Relaxed structures: P63/mmc GaSe(0001) on I-42d CuGaS2(101)

8 cells of GaSe(0001) on 3 of CuGaS2(101), with [1-100] along [11-1]; the film is strained by −1.0% and −3.6% in the plane and +1.4% along its normal. The learned potential PET-MAD placed the film on the substrate, for up to three pairs of terminations. DFT then relaxed up to 6 Å on each side of the interface, with the rest of the substrate held and the rest of the film rigid, and the same atoms of each slab alone.

The interface (30 Cu, 78 Ga, 60 S and 48 Se atoms), relaxed in r2SCAN+rVV10:
216
Lattice="-2.6528 5.8653 0 -13.2638 -5.8653 0 0 0 60.48" pbc="T T F"
S -14.59 -0.834 6.917
S -9.284 -0.834 6.917
S -3.979 -0.834 6.917
S -11.998 -3.13 7.905
S -9.345 2.735 7.905
S -4.04 2.735 7.905
Ga -13.644 0.771 8.043
Ga -8.339 0.771 8.043
Ga -3.034 0.771 8.043
Ga -10.619 -1.472 8.597
Ga -5.313 -1.472 8.597
Ga -2.661 4.394 8.597
S -11.863 0.371 9.326
S -6.557 0.371 9.326
S -1.252 0.371 9.326
Cu -13.165 -3.69 9.786
Cu -10.512 2.175 9.786
Cu -5.207 2.175 9.786
S -14.603 -1.992 10.427
S -9.297 -1.992 10.427
S -6.644 3.873 10.427
Cu -13.297 -0.219 11.008
Cu -7.991 -0.219 11.008
Cu -2.686 -0.22 11.008
S -11.937 -4.296 11.62
S -9.284 1.569 11.62
S -3.979 1.569 11.62
Ga -10.611 -2.533 12.209
Ga -7.958 3.332 12.209
Ga -2.653 3.332 12.209
S -11.94 -0.767 12.801
S -6.634 -0.767 12.801
S -3.982 5.098 12.801
Ga -13.264 -4.866 13.392
Ga -10.611 0.999 13.392
Ga -5.306 0.999 13.392
S -9.285 -3.099 13.986
S -6.632 2.767 13.986
S -1.326 2.767 13.986
Cu -13.264 -1.333 14.575
Cu -7.958 -1.333 14.575
Cu -5.306 4.532 14.575
S -14.588 0.433 15.167
S -9.282 0.433 15.167
S -3.977 0.433 15.167
Cu -10.611 -3.666 15.758
Cu -7.958 2.199 15.758
Cu -2.653 2.199 15.758
S -11.937 -1.901 16.348
S -6.632 -1.901 16.348
S -3.979 3.964 16.348
Ga -10.611 -0.134 16.941
Ga -5.306 -0.134 16.941
Ga -2.653 5.732 16.941
S -11.94 1.633 17.533
S -6.634 1.633 17.533
S -1.329 1.633 17.533
Ga -13.264 -2.466 18.124
Ga -7.958 -2.466 18.124
Ga -5.306 3.399 18.124
S -14.59 -0.699 18.718
S -9.285 -0.699 18.718
S -3.979 -0.699 18.718
Cu -13.264 1.066 19.307
Cu -7.958 1.066 19.307
Cu -2.653 1.066 19.307
S -11.935 -3.033 19.899
S -9.282 2.832 19.899
S -3.977 2.832 19.899
Cu -10.611 -1.267 20.49
Cu -5.306 -1.267 20.49
Cu -2.653 4.599 20.49
S -11.937 0.499 21.079
S -6.632 0.499 21.079
S -1.326 0.499 21.079
Ga -13.264 -3.599 21.673
Ga -10.611 2.266 21.673
Ga -5.306 2.266 21.673
S -14.593 -1.833 22.265
S -9.287 -1.833 22.265
S -6.634 4.032 22.265
Ga -13.264 -0.067 22.856
Ga -7.958 -0.067 22.856
Ga -2.653 -0.067 22.856
S -11.937 -4.165 23.45
S -9.285 1.701 23.45
S -3.979 1.701 23.45
Cu -10.611 -2.4 24.039
Cu -7.958 3.466 24.039
Cu -2.653 3.466 24.039
S -11.93 -0.631 24.623
S -6.623 -0.629 24.627
S -3.973 5.233 24.626
Cu -13.262 -4.735 25.222
Cu -10.606 1.129 25.223
Cu -5.301 1.135 25.229
S -9.275 -2.968 25.793
S -6.623 2.907 25.798
S -1.317 2.905 25.79
Ga -13.255 -1.21 26.395
Ga -7.948 -1.217 26.396
Ga -5.297 4.659 26.402
S -14.559 0.584 26.968
S -9.242 0.587 26.964
S -3.936 0.596 26.974
Ga -10.521 -3.553 27.636
Ga -7.865 2.319 27.641
Ga -2.56 2.339 27.638
S -11.829 -1.701 28.149
S -6.549 -1.715 28.169
S -3.894 4.168 28.172
Cu -10.868 0.372 28.427
Cu -5.566 0.353 28.43
Cu -0.271 0.372 28.438
Cu -13.28 -2.852 29.203
Cu -8.017 -2.872 29.212
Cu -5.319 2.999 29.256
S -9.615 -4.221 29.57
S -6.937 1.664 29.563
S -1.631 1.704 29.571
Se -12.097 -3.941 32.472
Se -8.761 -2.446 32.517
Se -15.071 -1.734 32.481
Se -5.452 -1.014 32.471
Se -11.75 -0.291 32.496
Se -8.473 1.189 32.535
Se -5.105 2.665 32.493
Se -2.147 0.429 32.555
Ga -13.287 -5.674 33.703
Ga -9.988 -4.205 33.669
Ga -6.666 -2.719 33.711
Ga -12.975 -2.01 33.689
Ga -3.372 -1.289 33.715
Ga -9.671 -0.535 33.731
Ga -6.338 0.922 33.671
Ga -3.009 2.402 33.699
Ga -13.295 -5.669 36.128
Ga -9.986 -4.203 36.112
Ga -6.667 -2.732 36.132
Ga -12.97 -2.006 36.122
Ga -3.359 -1.278 36.135
Ga -9.657 -0.54 36.142
Ga -6.334 0.929 36.113
Ga -3.02 2.399 36.126
Se -12.086 -3.941 37.323
Se -8.77 -2.475 37.323
Se -15.071 -1.742 37.323
Se -5.454 -1.009 37.323
Se -11.755 -0.275 37.323
Se -2.138 0.458 37.323
Se -8.439 1.191 37.323
Se -5.123 2.657 37.323
Se -13.309 -5.681 40.62
Se -9.993 -4.214 40.62
Se -6.677 -2.748 40.62
Se -12.977 -2.015 40.62
Se -3.361 -1.282 40.62
Se -9.661 -0.548 40.62
Se -6.345 0.918 40.62
Se -3.029 2.384 40.62
Ga -12.094 -3.953 41.816
Ga -8.778 -2.486 41.816
Ga -15.078 -1.753 41.816
Ga -5.462 -1.02 41.816
Ga -11.762 -0.287 41.816
Ga -2.146 0.446 41.816
Ga -8.446 1.18 41.816
Ga -5.13 2.646 41.816
Ga -12.092 -3.95 44.246
Ga -8.776 -2.484 44.246
Ga -15.077 -1.751 44.246
Ga -5.46 -1.018 44.246
Ga -11.761 -0.285 44.246
Ga -2.145 0.449 44.246
Ga -8.445 1.182 44.246
Ga -5.129 2.648 44.246
Se -13.306 -5.678 45.444
Se -9.991 -4.211 45.444
Se -6.675 -2.745 45.444
Se -12.975 -2.012 45.444
Se -3.359 -1.279 45.444
Se -9.659 -0.545 45.444
Se -6.343 0.921 45.444
Se -3.027 2.387 45.444
Se -12.09 -3.945 48.745
Se -8.774 -2.479 48.745
Se -15.074 -1.746 48.745
Se -5.458 -1.013 48.745
Se -11.758 -0.28 48.745
Se -2.142 0.454 48.745
Se -8.443 1.187 48.745
Se -5.127 2.653 48.745
Ga -13.303 -5.674 49.939
Ga -9.987 -4.208 49.939
Ga -6.671 -2.741 49.939
Ga -12.972 -2.008 49.939
Ga -3.355 -1.275 49.939
Ga -9.656 -0.542 49.939
Ga -6.34 0.924 49.939
Ga -3.024 2.391 49.939
Ga -13.304 -5.675 52.374
Ga -9.988 -4.209 52.374
Ga -6.672 -2.743 52.374
Ga -12.973 -2.009 52.374
Ga -3.356 -1.276 52.374
Ga -9.657 -0.543 52.374
Ga -6.341 0.923 52.374
Ga -3.025 2.39 52.374
Se -12.089 -3.946 53.573
Se -8.773 -2.48 53.573
Se -15.073 -1.747 53.573
Se -5.457 -1.014 53.573
Se -11.758 -0.281 53.573
Se -2.141 0.453 53.573
Se -8.442 1.186 53.573
Se -5.126 2.652 53.573

The strained slab of P63/mmc GaSe(0001) alone (48 Ga and 48 Se atoms), relaxed in r2SCAN+rVV10:
96
Lattice="-2.6528 5.8653 0 -13.2638 -5.8653 0 0 0 34.56" pbc="T T F"
Se -12.083 -3.941 6.742
Se -8.767 -2.473 6.74
Se -15.067 -1.741 6.74
Se -5.45 -1.006 6.74
Se -11.751 -0.273 6.74
Se -2.135 0.459 6.74
Se -8.436 1.194 6.741
Se -5.119 2.659 6.74
Ga -13.299 -5.67 7.94
Ga -9.982 -4.202 7.941
Ga -6.666 -2.734 7.941
Ga -12.966 -2.003 7.94
Ga -3.351 -1.269 7.94
Ga -9.65 -0.536 7.94
Ga -6.334 0.931 7.941
Ga -3.019 2.396 7.94
Ga -13.298 -5.668 10.375
Ga -9.982 -4.202 10.375
Ga -6.666 -2.736 10.375
Ga -12.967 -2.002 10.375
Ga -3.35 -1.269 10.375
Ga -9.65 -0.536 10.375
Ga -6.334 0.93 10.375
Ga -3.019 2.397 10.375
Se -12.085 -3.939 11.57
Se -8.769 -2.473 11.57
Se -15.069 -1.74 11.57
Se -5.453 -1.006 11.57
Se -11.753 -0.273 11.57
Se -2.137 0.46 11.57
Se -8.437 1.193 11.57
Se -5.121 2.66 11.57
Se -13.307 -5.678 14.867
Se -9.991 -4.212 14.867
Se -6.675 -2.746 14.867
Se -12.975 -2.013 14.867
Se -3.359 -1.279 14.867
Se -9.659 -0.546 14.867
Se -6.343 0.92 14.867
Se -3.027 2.386 14.867
Ga -12.092 -3.95 16.064
Ga -8.776 -2.484 16.064
Ga -15.076 -1.751 16.064
Ga -5.46 -1.018 16.064
Ga -11.76 -0.285 16.064
Ga -2.144 0.449 16.064
Ga -8.444 1.182 16.064
Ga -5.128 2.648 16.064
Ga -12.091 -3.948 18.493
Ga -8.775 -2.482 18.493
Ga -15.075 -1.749 18.493
Ga -5.459 -1.016 18.493
Ga -11.759 -0.282 18.493
Ga -2.143 0.451 18.493
Ga -8.443 1.184 18.493
Ga -5.127 2.65 18.493
Se -13.305 -5.676 19.691
Se -9.989 -4.209 19.691
Se -6.673 -2.743 19.691
Se -12.973 -2.01 19.691
Se -3.357 -1.276 19.691
Se -9.657 -0.543 19.691
Se -6.341 0.923 19.691
Se -3.025 2.389 19.691
Se -12.088 -3.943 22.992
Se -8.772 -2.477 22.992
Se -15.073 -1.744 22.992
Se -5.456 -1.011 22.992
Se -11.757 -0.277 22.992
Se -2.14 0.456 22.992
Se -8.441 1.189 22.992
Se -5.125 2.655 22.992
Ga -13.302 -5.672 24.186
Ga -9.986 -4.205 24.186
Ga -6.67 -2.739 24.186
Ga -12.97 -2.006 24.186
Ga -3.354 -1.273 24.186
Ga -9.654 -0.54 24.186
Ga -6.338 0.927 24.186
Ga -3.022 2.393 24.186
Ga -13.302 -5.673 26.621
Ga -9.986 -4.207 26.621
Ga -6.67 -2.74 26.621
Ga -12.971 -2.007 26.621
Ga -3.355 -1.274 26.621
Ga -9.655 -0.541 26.621
Ga -6.339 0.926 26.621
Ga -3.023 2.392 26.621
Se -12.087 -3.944 27.82
Se -8.771 -2.478 27.82
Se -15.072 -1.745 27.82
Se -5.455 -1.012 27.82
Se -11.756 -0.278 27.82
Se -2.139 0.455 27.82
Se -8.44 1.188 27.82
Se -5.124 2.654 27.82

The interface (30 Cu, 78 Ga, 60 S and 48 Se atoms), relaxed in r2SCAN+rVV10:
216
Lattice="-2.6528 5.8653 0 -13.2638 -5.8653 0 0 0 60.48" pbc="T T F"
S -12.258 1.563 6.859
S -6.952 1.563 6.859
S -1.647 1.563 6.859
Cu -13.337 -5.598 7.413
Cu -10.684 0.267 7.413
Cu -5.378 0.267 7.413
Cu -13.569 -3.011 8.066
Cu -8.263 -3.011 8.066
Cu -5.611 2.854 8.066
S -14.495 -0.915 8.365
S -9.19 -0.915 8.365
S -3.884 -0.915 8.365
Ga -13.179 0.956 8.817
Ga -7.873 0.956 8.817
Ga -2.568 0.956 8.817
S -11.903 -3.18 9.522
S -9.251 2.685 9.522
S -3.945 2.685 9.522
Ga -10.619 -1.379 10.111
Ga -5.313 -1.379 10.111
Ga -2.66 4.486 10.111
S -11.946 0.38 10.696
S -6.64 0.38 10.696
S -1.335 0.38 10.696
Cu -13.263 -3.727 11.273
Cu -10.61 2.138 11.273
Cu -5.305 2.138 11.273
S -14.588 -1.967 11.873
S -9.282 -1.967 11.873
S -6.629 3.899 11.873
Cu -13.264 -0.2 12.464
Cu -7.958 -0.2 12.464
Cu -2.653 -0.2 12.464
S -11.937 -4.301 13.053
S -9.285 1.565 13.053
S -3.979 1.565 13.053
Ga -10.611 -2.533 13.647
Ga -7.958 3.332 13.647
Ga -2.653 3.332 13.647
S -11.94 -0.767 14.239
S -6.634 -0.767 14.239
S -3.982 5.098 14.239
Ga -13.264 -4.866 14.83
Ga -10.611 0.999 14.83
Ga -5.306 0.999 14.83
S -9.285 -3.099 15.424
S -6.632 2.767 15.424
S -1.326 2.767 15.424
Cu -13.264 -1.333 16.013
Cu -7.958 -1.333 16.013
Cu -5.306 4.532 16.013
S -14.588 0.433 16.604
S -9.282 0.433 16.604
S -3.977 0.433 16.604
Cu -10.611 -3.666 17.196
Cu -7.958 2.199 17.196
Cu -2.653 2.199 17.196
S -11.937 -1.901 17.785
S -6.632 -1.901 17.785
S -3.979 3.964 17.785
Ga -10.611 -0.134 18.379
Ga -5.306 -0.134 18.379
Ga -2.653 5.732 18.379
S -11.94 1.633 18.97
S -6.634 1.633 18.97
S -1.329 1.633 18.97
Ga -13.264 -2.466 19.562
Ga -7.958 -2.466 19.562
Ga -5.306 3.399 19.562
S -14.59 -0.699 20.156
S -9.285 -0.699 20.156
S -3.979 -0.699 20.156
Cu -13.264 1.066 20.745
Cu -7.958 1.066 20.745
Cu -2.653 1.066 20.745
S -11.935 -3.033 21.336
S -9.282 2.832 21.336
S -3.977 2.832 21.336
Cu -10.611 -1.267 21.928
Cu -5.306 -1.267 21.928
Cu -2.653 4.599 21.928
S -11.937 0.499 22.517
S -6.632 0.499 22.517
S -1.326 0.499 22.517
Ga -13.264 -3.599 23.111
Ga -10.611 2.266 23.111
Ga -5.306 2.266 23.111
S -14.593 -1.833 23.702
S -9.287 -1.833 23.702
S -6.634 4.032 23.702
Ga -13.252 -0.073 24.294
Ga -7.947 -0.071 24.294
Ga -2.645 -0.069 24.289
S -11.927 -4.173 24.884
S -9.275 1.695 24.887
S -3.971 1.694 24.885
Cu -10.607 -2.396 25.501
Cu -7.953 3.471 25.503
Cu -2.654 3.473 25.499
S -11.936 -0.621 26.071
S -6.631 -0.618 26.071
S -3.981 5.251 26.063
Cu -13.168 -4.792 26.718
Cu -10.517 1.073 26.72
Cu -5.212 1.079 26.721
S -14.491 -2.978 27.176
S -9.189 -2.979 27.189
S -6.526 2.898 27.188
Ga -13.253 -1.13 27.895
Ga -7.945 -1.133 27.897
Ga -2.643 -1.105 27.894
Ga -10.961 -3.384 28.478
Ga -8.294 2.479 28.475
Ga -2.997 2.506 28.472
S -14.632 0.523 28.591
S -9.325 0.524 28.59
S -4.022 0.548 28.6
S -6.57 -1.739 29.547
S -3.902 4.177 29.532
S -11.918 -1.762 29.566
Se -14.608 -1.561 32.532
Se -1.682 0.639 32.538
Se -7.978 1.378 32.534
Se -11.619 -3.77 32.561
Se -8.332 -2.292 32.566
Se -4.976 -0.827 32.567
Se -11.29 -0.079 32.569
Se -4.668 2.81 32.597
Ga -13.732 -3.497 33.738
Ga -7.094 -0.562 33.738
Ga -3.442 4.566 33.739
Ga -10.422 -2.028 33.763
Ga -13.397 0.161 33.756
Ga -3.766 0.888 33.776
Ga -10.076 1.646 33.755
Ga -6.772 3.093 33.766
Ga -13.725 -3.495 36.175
Ga -10.412 -2.029 36.186
Ga -7.093 -0.561 36.174
Ga -13.394 0.168 36.183
Ga -3.772 0.901 36.192
Ga -10.073 1.639 36.183
Ga -6.765 3.101 36.187
Ga -3.444 4.572 36.175
Se -11.623 -3.758 37.378
Se -8.307 -2.292 37.378
Se -14.607 -1.558 37.378
Se -4.991 -0.825 37.378
Se -11.291 -0.092 37.378
Se -1.675 0.641 37.378
Se -7.975 1.374 37.378
Se -4.66 2.841 37.378
Se -13.717 -3.485 40.675
Se -10.401 -2.019 40.675
Se -7.085 -0.552 40.675
Se -13.385 0.181 40.675
Se -3.769 0.914 40.675
Se -10.069 1.647 40.675
Se -6.753 3.114 40.675
Se -3.437 4.58 40.675
Ga -11.616 -3.747 41.872
Ga -8.3 -2.28 41.872
Ga -14.6 -1.547 41.872
Ga -4.984 -0.814 41.872
Ga -11.284 -0.081 41.872
Ga -1.668 0.652 41.872
Ga -7.968 1.386 41.872
Ga -4.652 2.852 41.872
Ga -11.617 -3.749 44.302
Ga -8.301 -2.282 44.302
Ga -14.601 -1.549 44.302
Ga -4.985 -0.816 44.302
Ga -11.285 -0.083 44.302
Ga -1.669 0.65 44.302
Ga -7.969 1.383 44.302
Ga -4.653 2.85 44.302
Se -13.719 -3.488 45.499
Se -10.403 -2.022 45.499
Se -7.087 -0.555 45.499
Se -13.387 0.178 45.499
Se -3.771 0.911 45.499
Se -10.071 1.644 45.499
Se -6.755 3.111 45.499
Se -3.439 4.577 45.499
Se -11.619 -3.754 48.8
Se -8.303 -2.287 48.8
Se -14.604 -1.554 48.8
Se -4.987 -0.821 48.8
Se -11.288 -0.088 48.8
Se -1.671 0.645 48.8
Se -7.972 1.378 48.8
Se -4.656 2.845 48.8
Ga -13.722 -3.491 49.995
Ga -10.406 -2.025 49.995
Ga -7.09 -0.559 49.995
Ga -13.39 0.174 49.995
Ga -3.774 0.908 49.995
Ga -10.075 1.641 49.995
Ga -6.758 3.107 49.995
Ga -3.443 4.573 49.995
Ga -13.721 -3.49 52.43
Ga -10.405 -2.024 52.43
Ga -7.089 -0.558 52.43
Ga -13.389 0.176 52.43
Ga -3.773 0.909 52.43
Ga -10.073 1.642 52.43
Ga -6.758 3.108 52.43
Ga -3.442 4.574 52.43
Se -11.62 -3.753 53.629
Se -8.304 -2.287 53.629
Se -14.604 -1.553 53.629
Se -4.988 -0.82 53.629
Se -11.289 -0.087 53.629
Se -1.672 0.646 53.629
Se -7.973 1.379 53.629
Se -4.657 2.846 53.629
